Relaxed structures: P63/mmc Na3As(10-11) on I4/mmm Ba2ZrS4(001)

2 cells of Na3As(10-11) on 4 of Ba2ZrS4(001), with [1-210] along [010]; the film is strained by −0.1% and −1.0% in the plane and +0.5% along its normal. The learned potential PET-MAD placed the film on the substrate, for up to three pairs of terminations. DFT then relaxed up to 6 Å on each side of the interface, with the rest of the substrate held and the rest of the film rigid, and the same atoms of each slab alone.

The interface (24 As, 24 Ba, 72 Na, 48 S and 12 Zr atoms), relaxed in r2SCAN+rVV10:
180
Lattice="4.9585 0 0 0 19.8339 0 0 0 60.48" pbc="T T F"
S 4.952 4.953 7.741
S 4.952 9.911 7.741
S 4.952 14.87 7.741
S 4.952 19.828 7.741
Ba 2.486 2.478 8.175
Ba 2.486 7.436 8.175
Ba 2.486 12.395 8.175
Ba 2.486 17.353 8.175
S 0.006 2.477 10.315
Zr 0.003 4.956 10.279
S 2.48 4.956 10.314
S 0.006 7.435 10.315
Zr 0.003 9.915 10.279
S 2.48 9.915 10.314
S 0.006 12.393 10.315
Zr 0.003 14.873 10.279
S 2.48 14.873 10.314
S 0.006 17.352 10.315
Zr 0.003 19.832 10.279
S 2.48 19.832 10.314
Ba 2.479 2.479 12.55
Ba 2.479 7.438 12.55
Ba 2.479 12.396 12.55
Ba 2.479 17.355 12.55
S 0 0 12.893
S 0 4.958 12.893
S 0 9.917 12.893
S 0 14.875 12.893
S 2.479 2.479 15.617
S 2.479 7.438 15.617
S 2.479 12.396 15.617
S 2.479 17.355 15.617
Ba 0 0 15.96
Ba 0 4.958 15.96
Ba 0 9.917 15.96
Ba 0 14.875 15.96
S 2.479 0 18.196
S 0 2.479 18.196
Zr 2.479 2.479 18.196
S 2.479 4.958 18.196
S 0 7.438 18.196
Zr 2.479 7.438 18.196
S 2.479 9.917 18.196
S 0 12.396 18.196
Zr 2.479 12.396 18.196
S 2.479 14.875 18.196
S 0 17.355 18.196
Zr 2.479 17.355 18.196
Ba 0 0 20.432
Ba 0 4.958 20.432
Ba 0 9.917 20.432
Ba 0 14.875 20.432
S 2.479 2.479 20.775
S 2.479 7.438 20.775
S 2.479 12.396 20.775
S 2.479 17.355 20.775
S 0 0 23.498
S 0 4.958 23.498
S 0 9.917 23.498
S 0 14.875 23.498
Ba 2.479 2.479 23.841
Ba 2.479 7.438 23.841
Ba 2.479 12.396 23.841
Ba 2.479 17.355 23.841
S 0.044 7.438 25.923
S 4.914 17.355 25.924
S 2.461 0.029 26.047
Zr 0.021 9.914 26.049
S 2.498 9.947 26.048
Zr 4.938 19.831 26.048
S 2.573 4.919 26.122
Zr 0.096 4.968 26.094
S 2.386 14.836 26.123
Zr 4.864 14.885 26.093
S 0.063 2.48 26.229
S 4.897 12.397 26.23
Ba 2.681 7.508 28.093
Ba 2.276 17.426 28.095
Ba 2.659 2.343 28.367
Ba 2.304 12.259 28.369
S 0.086 9.665 28.624
S 4.871 19.581 28.623
S 0.253 5.26 28.696
S 4.703 15.174 28.697
Na 3.359 4.976 30.688
Na 0.633 7.371 30.708
Na 1.589 14.889 30.691
Na 4.319 17.267 30.715
Na 1.02 0.463 31.039
Na 3.94 10.38 31.044
As 3.433 2.28 31.651
As 1.522 12.196 31.654
As 3.245 7.527 32.181
As 1.709 17.446 32.18
Na 0.983 3.166 32.696
Na 3.97 13.081 32.703
Na 1.378 9.651 32.937
Na 3.589 19.563 32.916
Na 3.497 4.962 33.694
Na 1.455 14.886 33.694
Na 1.056 6.846 34.083
Na 3.889 16.775 34.106
Na 3.614 2.215 34.779
Na 3.686 8.822 34.812
Na 1.34 12.137 34.783
Na 1.27 18.761 34.801
As 1.173 4.227 35.485
As 3.78 14.147 35.486
As 1.238 9.491 36.147
As 3.718 19.407 36.147
Na 1.238 1.557 36.783
Na 3.716 4.84 36.789
Na 3.717 11.474 36.783
Na 1.237 14.757 36.789
Na 1.237 6.83 37.435
Na 3.717 16.747 37.435
Na 3.716 8.763 38.111
Na 1.237 18.68 38.111
Na 3.717 0.833 38.757
Na 1.237 4.119 38.762
Na 1.238 10.751 38.757
Na 3.716 14.036 38.762
As 3.716 6.103 39.399
As 1.237 16.02 39.399
As 1.238 1.468 40.071
As 3.718 11.386 40.071
Na 3.717 3.452 40.706
Na 1.237 6.735 40.713
Na 1.238 13.369 40.706
Na 3.716 16.652 40.713
Na 3.717 8.725 41.359
Na 1.237 18.642 41.359
Na 3.716 0.741 42.034
Na 1.237 10.658 42.034
Na 1.238 2.728 42.681
Na 3.716 6.014 42.686
Na 3.717 12.645 42.681
Na 1.237 15.931 42.686
As 1.237 7.998 43.323
As 3.716 17.915 43.323
As 3.718 3.363 43.994
As 1.238 13.28 43.994
Na 1.238 5.347 44.629
Na 3.716 8.63 44.636
Na 3.717 15.264 44.629
Na 1.237 18.547 44.636
Na 3.717 0.703 45.282
Na 1.237 10.62 45.282
Na 1.237 2.636 45.958
Na 3.716 12.553 45.958
Na 3.717 4.623 46.604
Na 1.237 7.909 46.609
Na 1.238 14.54 46.604
Na 3.716 17.826 46.609
As 3.716 9.893 47.246
As 1.237 19.81 47.246
As 1.238 5.258 47.917
As 3.718 15.175 47.917
Na 3.718 7.253 48.539
Na 1.239 17.17 48.539
Na 3.714 0.634 48.564
Na 1.235 10.551 48.564
Na 1.238 2.666 49.356
Na 3.717 12.583 49.356
Na 3.717 4.569 49.725
Na 1.238 14.486 49.725
Na 3.713 9.73 50.354
Na 1.234 19.647 50.354
Na 1.238 6.441 50.557
Na 3.718 16.358 50.557
As 3.722 1.946 51.258
As 1.242 11.864 51.258
As 3.72 7.254 51.676
As 1.241 17.171 51.676
Na 1.239 8.687 52.562
Na 3.718 18.604 52.562
Na 1.239 1.788 52.678
Na 3.718 11.705 52.678
Na 3.723 4.657 52.778
Na 1.244 14.574 52.778

The strained slab of P63/mmc Na3As(10-11) alone (24 As and 72 Na atoms), relaxed in r2SCAN+rVV10:
96
Lattice="4.9585 0 0 0 19.8339 0 0 0 35.84" pbc="T T F"
Na 3.714 4.844 6.847
Na 1.24 14.76 6.843
Na 3.708 17.627 6.946
Na 1.226 7.692 6.958
Na 1.233 0.844 7.09
Na 3.714 10.756 7.089
As 3.712 2.262 7.983
As 1.237 12.18 7.981
As 3.707 7.536 8.364
As 1.23 17.46 8.36
Na 1.233 3.078 9.099
Na 3.719 12.994 9.096
Na 1.245 9.689 9.272
Na 3.722 19.6 9.271
Na 3.708 4.926 9.902
Na 1.237 14.847 9.901
Na 1.234 6.831 10.265
Na 3.711 16.74 10.261
Na 3.714 2.241 11.087
Na 3.717 8.82 11.063
Na 1.241 12.16 11.09
Na 1.239 18.74 11.065
As 1.236 4.277 11.742
As 3.717 14.193 11.741
As 1.24 9.503 12.366
As 3.72 19.42 12.366
Na 1.24 1.57 13.002
Na 3.718 4.853 13.009
Na 3.719 11.487 13.002
Na 1.239 14.77 13.009
Na 1.239 6.842 13.654
Na 3.719 16.759 13.654
Na 3.718 8.776 14.33
Na 1.239 18.693 14.33
Na 3.719 0.846 14.976
Na 1.239 4.132 14.982
Na 1.24 10.763 14.976
Na 3.718 14.049 14.982
As 3.718 6.116 15.618
As 1.239 16.033 15.618
As 1.24 1.481 16.29
As 3.72 11.398 16.29
Na 3.719 3.465 16.925
Na 1.239 6.748 16.932
Na 1.24 13.382 16.925
Na 3.718 16.665 16.932
Na 3.719 8.737 17.578
Na 1.239 18.654 17.578
Na 3.718 0.754 18.253
Na 1.239 10.671 18.253
Na 1.24 2.741 18.9
Na 3.718 6.027 18.905
Na 3.719 12.658 18.9
Na 1.239 15.944 18.905
As 1.239 8.011 19.542
As 3.718 17.928 19.542
As 3.72 3.376 20.213
As 1.24 13.293 20.213
Na 1.24 5.359 20.849
Na 3.719 15.277 20.849
Na 3.718 8.643 20.855
Na 1.239 18.56 20.855
Na 3.719 0.715 21.501
Na 1.239 10.632 21.501
Na 1.239 2.649 22.177
Na 3.718 12.565 22.177
Na 3.719 4.636 22.823
Na 1.239 7.922 22.828
Na 1.24 14.553 22.823
Na 3.718 17.839 22.828
As 3.718 9.905 23.465
As 1.239 19.823 23.465
As 1.24 5.271 24.137
As 3.72 15.188 24.137
Na 3.716 0.646 24.783
Na 3.72 7.266 24.758
Na 1.237 10.563 24.783
Na 1.241 17.183 24.758
Na 1.24 2.679 25.575
Na 3.719 12.596 25.575
Na 3.719 4.582 25.944
Na 1.24 14.499 25.944
Na 3.715 9.743 26.573
Na 1.236 19.66 26.573
Na 1.24 6.454 26.776
Na 3.72 16.371 26.776
As 3.724 1.959 27.478
As 1.244 11.876 27.478
As 3.722 7.266 27.895
As 1.243 17.183 27.895
Na 1.241 8.7 28.781
Na 3.72 18.617 28.781
Na 1.241 1.801 28.897
Na 3.72 11.718 28.897
Na 3.725 4.67 28.997
Na 1.246 14.586 28.997

The interface (24 As, 24 Ba, 72 Na, 48 S and 12 Zr atoms), relaxed in r2SCAN+rVV10:
180
Lattice="4.9585 0 0 0 19.8339 0 0 0 60.48" pbc="T T F"
S 4.952 4.953 7.47
S 4.952 9.911 7.47
S 4.952 14.87 7.47
S 4.952 19.828 7.47
Ba 2.486 2.478 7.904
Ba 2.486 7.436 7.904
Ba 2.486 12.395 7.904
Ba 2.486 17.353 7.904
S 0.006 2.477 10.044
Zr 0.003 4.956 10.008
S 2.48 4.956 10.043
S 0.006 7.435 10.044
Zr 0.003 9.915 10.008
S 2.48 9.915 10.043
S 0.006 12.393 10.044
Zr 0.003 14.873 10.008
S 2.48 14.873 10.043
S 0.006 17.352 10.044
Zr 0.003 19.832 10.008
S 2.48 19.832 10.043
Ba 2.479 2.479 12.279
Ba 2.479 7.438 12.279
Ba 2.479 12.396 12.279
Ba 2.479 17.355 12.279
S 0 0 12.622
S 0 4.958 12.622
S 0 9.917 12.622
S 0 14.875 12.622
S 2.479 2.479 15.346
S 2.479 7.438 15.346
S 2.479 12.396 15.346
S 2.479 17.355 15.346
Ba 0 0 15.688
Ba 0 4.958 15.688
Ba 0 9.917 15.688
Ba 0 14.875 15.688
S 2.479 0 17.925
S 0 2.479 17.925
Zr 2.479 2.479 17.925
S 2.479 4.958 17.925
S 0 7.438 17.925
Zr 2.479 7.438 17.925
S 2.479 9.917 17.925
S 0 12.396 17.925
Zr 2.479 12.396 17.925
S 2.479 14.875 17.925
S 0 17.355 17.925
Zr 2.479 17.355 17.925
Ba 0 0 20.161
Ba 0 4.958 20.161
Ba 0 9.917 20.161
Ba 0 14.875 20.161
S 2.479 2.479 20.504
S 2.479 7.438 20.504
S 2.479 12.396 20.504
S 2.479 17.355 20.504
S 0 0 23.227
S 0 4.958 23.227
S 0 9.917 23.227
S 0 14.875 23.227
Ba 2.479 2.479 23.57
Ba 2.479 7.438 23.57
Ba 2.479 12.396 23.57
Ba 2.479 17.355 23.57
S 0.038 2.481 25.67
S 4.921 12.398 25.67
Zr 0.114 0.017 25.785
Zr 0.007 4.954 25.806
S 2.486 4.99 25.823
S 2.375 9.893 25.816
Zr 4.845 9.933 25.784
S 2.474 14.906 25.823
Zr 4.953 14.871 25.805
S 2.584 19.809 25.817
S 4.837 7.444 25.939
S 0.123 17.361 25.938
Ba 2.707 2.471 27.919
Ba 2.252 12.386 27.919
Ba 2.085 7.487 28.134
Ba 2.871 17.397 28.131
S 0.177 0.269 28.383
S 0.128 4.694 28.379
S 4.782 10.185 28.382
S 4.834 14.612 28.38
Na 0.569 2.501 30.492
Na 4.39 12.434 30.489
Na 3.778 5.364 30.691
Na 4.236 9.074 30.732
Na 1.178 15.28 30.696
Na 0.726 18.971 30.723
As 1.571 7.387 31.463
As 3.386 17.3 31.463
As 3.203 2.727 31.987
As 1.758 12.638 31.986
Na 1.311 4.804 32.785
Na 3.641 14.724 32.797
Na 3.321 0.012 33.024
Na 1.638 9.926 33.036
Na 3.95 7.409 33.094
Na 1.01 17.328 33.098
Na 0.981 1.905 33.833
Na 3.986 11.817 33.82
Na 3.654 3.862 34.673
Na 1.309 13.769 34.677
Na 1.357 7.45 34.813
Na 3.605 17.372 34.818
As 3.77 9.284 35.321
As 1.192 19.201 35.324
As 1.242 4.694 35.968
As 3.722 14.611 35.968
Na 3.72 0.044 36.61
Na 3.721 6.678 36.603
Na 1.241 9.961 36.61
Na 1.242 16.595 36.603
Na 1.241 2.033 37.256
Na 3.721 11.95 37.256
Na 3.72 3.967 37.931
Na 1.241 13.883 37.931
Na 1.242 5.954 38.578
Na 3.72 9.24 38.583
Na 3.721 15.871 38.578
Na 1.241 19.157 38.583
As 3.72 1.306 39.22
As 1.241 11.223 39.22
As 3.722 6.589 39.891
As 1.242 16.506 39.891
Na 1.241 1.938 40.533
Na 1.242 8.572 40.527
Na 3.72 11.855 40.533
Na 3.721 18.489 40.527
Na 3.721 3.928 41.179
Na 1.241 13.845 41.179
Na 1.241 5.861 41.855
Na 3.72 15.778 41.855
Na 3.72 1.218 42.507
Na 3.721 7.849 42.501
Na 1.241 11.135 42.507
Na 1.242 17.766 42.501
As 1.241 3.201 43.143
As 3.72 13.118 43.143
As 1.242 8.484 43.815
As 3.722 18.401 43.815
Na 1.242 0.55 44.45
Na 3.72 3.833 44.457
Na 3.721 10.467 44.45
Na 1.241 13.75 44.457
Na 1.241 5.823 45.103
Na 3.721 15.74 45.103
Na 3.72 7.756 45.778
Na 1.241 17.673 45.778
Na 1.241 3.112 46.43
Na 1.242 9.744 46.425
Na 3.72 13.03 46.43
Na 3.721 19.661 46.425
As 3.72 5.096 47.067
As 1.241 15.013 47.067
As 1.242 0.462 47.738
As 3.722 10.379 47.738
Na 3.723 2.305 48.228
Na 1.244 12.222 48.228
Na 1.239 5.801 48.306
Na 3.718 15.718 48.306
Na 3.717 7.796 49.063
Na 1.238 17.713 49.063
Na 1.243 2.107 50.119
Na 3.722 12.023 50.119
Na 3.721 4.957 50.23
Na 1.238 9.739 50.196
Na 1.242 14.874 50.23
Na 3.717 19.656 50.196
As 1.232 6.914 50.939
As 3.712 16.831 50.939
As 3.719 2.424 51.779
As 1.24 12.341 51.779
Na 3.712 7.38 52.318
Na 1.232 17.297 52.318
Na 1.247 4.421 52.388
Na 3.726 14.338 52.388
Na 1.236 1.376 53.052
Na 3.715 11.293 53.052

The strained slab of P63/mmc Na3As(10-11) alone (24 As and 72 Na atoms), relaxed in r2SCAN+rVV10:
96
Lattice="4.9585 0 0 0 19.8339 0 0 0 38.4" pbc="T T F"
Na 3.722 8.373 7.686
Na 1.236 18.299 7.703
Na 1.253 2.494 8.366
Na 3.731 5.339 8.372
Na 3.721 12.399 8.366
Na 1.233 15.259 8.36
As 1.242 7.3 8.954
As 3.719 17.211 8.959
As 3.735 2.828 9.786
As 1.243 12.755 9.784
Na 3.739 -0.002 10.454
Na 1.241 9.925 10.457
Na 3.728 14.723 10.542
Na 1.247 4.809 10.554
Na 3.722 7.642 10.617
Na 1.243 17.532 10.632
Na 1.266 1.909 11.588
Na 3.721 11.835 11.595
Na 3.734 3.904 12.439
Na 1.242 13.831 12.437
Na 1.25 7.498 12.491
Na 3.719 17.417 12.497
As 3.726 9.29 12.991
As 1.245 19.202 12.996
As 1.249 4.723 13.63
As 3.728 14.64 13.63
Na 3.727 0.073 14.273
Na 3.728 6.707 14.266
Na 1.247 9.99 14.273
Na 1.248 16.623 14.266
Na 1.248 2.062 14.918
Na 3.727 11.979 14.918
Na 3.727 3.996 15.594
Na 1.248 13.912 15.594
Na 1.248 5.983 16.24
Na 3.727 9.269 16.245
Na 3.728 15.9 16.24
Na 1.247 19.186 16.245
As 3.727 1.335 16.882
As 1.248 11.252 16.882
As 3.728 6.618 17.554
As 1.249 16.535 17.554
Na 1.247 1.968 18.196
Na 1.248 8.601 18.189
Na 3.727 11.884 18.196
Na 3.728 18.518 18.189
Na 3.727 3.957 18.842
Na 1.248 13.874 18.842
Na 1.248 5.89 19.517
Na 3.727 15.807 19.517
Na 3.727 1.247 20.169
Na 3.728 7.878 20.164
Na 1.247 11.164 20.169
Na 1.248 17.795 20.164
As 1.248 3.23 20.806
As 3.727 13.147 20.806
As 1.249 8.513 21.477
As 3.728 18.43 21.477
Na 1.248 0.579 22.113
Na 3.727 3.862 22.119
Na 3.728 10.496 22.113
Na 1.247 13.779 22.119
Na 1.248 5.852 22.765
Na 3.727 15.769 22.765
Na 3.727 7.785 23.441
Na 1.248 17.702 23.441
Na 1.247 3.142 24.092
Na 1.248 9.773 24.087
Na 3.727 13.059 24.092
Na 3.728 19.69 24.087
As 3.727 5.125 24.729
As 1.248 15.042 24.729
As 1.249 0.491 25.401
As 3.728 10.408 25.401
Na 3.73 2.334 25.891
Na 1.25 12.251 25.891
Na 1.246 5.83 25.968
Na 3.725 15.747 25.968
Na 3.724 7.825 26.725
Na 1.245 17.742 26.725
Na 1.25 2.135 27.781
Na 3.729 12.052 27.781
Na 3.728 4.987 27.893
Na 1.244 9.768 27.858
Na 1.249 14.903 27.893
Na 3.724 19.685 27.858
As 1.239 6.943 28.602
As 3.718 16.86 28.602
As 3.726 2.453 29.441
As 1.247 12.37 29.441
Na 1.253 4.45 30.05
Na 3.718 7.409 29.98
Na 3.733 14.367 30.05
Na 1.239 17.326 29.98
Na 1.243 1.405 30.714
Na 3.722 11.322 30.714
